Relaxed surfaces of BaIn2SiSe6 (I422)

Miller indices refer to the conventional cell with roughly a = 7.8 Å, c = 20.1 Å. A slab's termination, or an adsorbate's site, needn't be the most stable one. Unless it was free, the lattice is the bulk crystal's, which may come from another functional.

A (110) slab (4 Ba, 8 In, 24 Se and 4 Si atoms), relaxed in r2SCAN+rVV10 with the first 8 atoms held:
40
Lattice="11.0852 0 0 -5.6166 9.557 0 0 0 26.811" pbc="T T F"
Se 2.541 1.65 12.48
Se 2.927 7.907 12.48
Se -2.808 4.778 12.666
Ba 5.352 3.281 13.405
Ba 0.117 6.276 13.405
Se 5.543 0 14.145
Se 0.135 3.027 14.331
Se 5.334 6.53 14.331
Ba 8.716 1.44 8.247
Se 8.347 4.619 8.557
Se 2.343 1.72 8.766
Se 2.914 7.791 8.796
Se 6.344 1.644 10.394
In 3.89 0.588 10.506
In 6.954 5.642 10.521
Se -1.07 7.668 10.517
Se 1.082 4.694 10.607
Se 4.459 4.888 10.561
Se 6.228 8.082 10.586
Si 1.356 2.415 10.68
In -1.392 4.011 10.674
Si 4.157 7.163 10.66
In 1.282 8.678 10.653
Se -0.768 1.514 10.94
Se 1.694 0.105 15.871
In 4.163 0.832 16.137
Si 1.395 2.393 16.131
Se 3.499 3.311 16.204
In 6.832 5.502 16.158
Se 1.955 6.321 16.25
Si 4.069 7.213 16.151
Se 3.813 9.464 16.225
Se 7.153 2.962 16.294
In -1.464 3.652 16.305
In 1.341 8.854 16.29
Se -1.797 6.302 16.417
Se 0.296 2.891 18.045
Se 5.241 6.46 18.015
Se -0.247 9.537 18.254
Ba -3.175 8.244 18.564

A (001) slab (4 Ba, 8 In, 24 Se and 4 Si atoms), relaxed in r2SCAN+rVV10 with the first 22 atoms held:
40
Lattice="7.7859 0 0 0 7.7859 0 0 0 35.0428" pbc="T T F"
Si 3.893 0 12.711
Si 0 3.893 12.711
Se 2.56 1.25 14.097
Se 6.535 2.56 14.097
Se 1.25 5.226 14.097
Se 5.226 6.535 14.097
Ba 3.893 3.893 15.726
In 3.893 0 15.895
In 0 3.893 15.895
Se 5.317 1.424 17.521
Se 1.424 2.469 17.521
Se 6.362 5.317 17.521
Se 2.469 6.362 17.521
In 3.893 0 19.148
In 0 3.893 19.148
Ba 0 0 19.317
Se 2.642 1.333 20.946
Se 6.453 2.642 20.946
Se 1.333 5.143 20.946
Se 5.143 6.453 20.946
Si 3.893 0 22.332
Si 0 3.893 22.332
Se 2.772 1.968 7.785
Se 2.101 5.62 7.866
In 2.958 0.027 9.226
In 0.704 4.797 9.741
Ba 4.092 3.736 9.984
Se 5.133 0.954 11.112
Se 1.134 2.644 11.145
Se 6.597 5.379 11.357
Se 2.544 6.448 11.391
Se 6.437 5.231 23.652
Se 2.704 6.3 23.686
Se 5.027 1.249 23.897
Se 1.24 2.939 23.931
Ba 0.199 0.157 25.058
In 4.597 6.882 25.302
In 6.851 3.866 25.816
Se 5.994 6.059 27.177
Se 6.665 1.925 27.258
